Relaxed structures from a DFT study of the gas-phase ligand exchange SiHCl3 + AlI3 → SiCl3I + AlHI2

They can include metastable forms and fragments. Learned potentials proposed many of the starting structures.

The reactants' complex (1 Al, 3 Cl, 1 H, 3 I and 1 Si atoms, singlet), relaxed in ωB97X-D3(BJ):
9
pbc="F F F"
Cl -1.881 -2.061 -1.84
Si -1.323 -0.337 -0.96
H -0.231 0.314 -1.676
Cl -2.912 0.864 -0.685
Cl -0.629 -0.875 0.945
Al 1.51 0.378 1.059
I 0.658 2.617 0.511
I 2.076 -0.128 3.381
I 2.733 -0.772 -0.733

The products' complex (1 Al, 3 Cl, 1 H, 3 I and 1 Si atoms, singlet), relaxed in ωB97X-D3(BJ):
9
pbc="F F F"
Cl -2.276 0.259 -1.068
Si -1.185 -0.109 0.609
H 0.016 -0.611 -0.588
Cl -2.517 0.568 2.05
Cl -0.873 -2.001 1.287
Al 1.456 0.134 -0.745
I 0.566 1.613 1.219
I 1.543 1.437 -2.8
I 3.271 -1.29 0.035
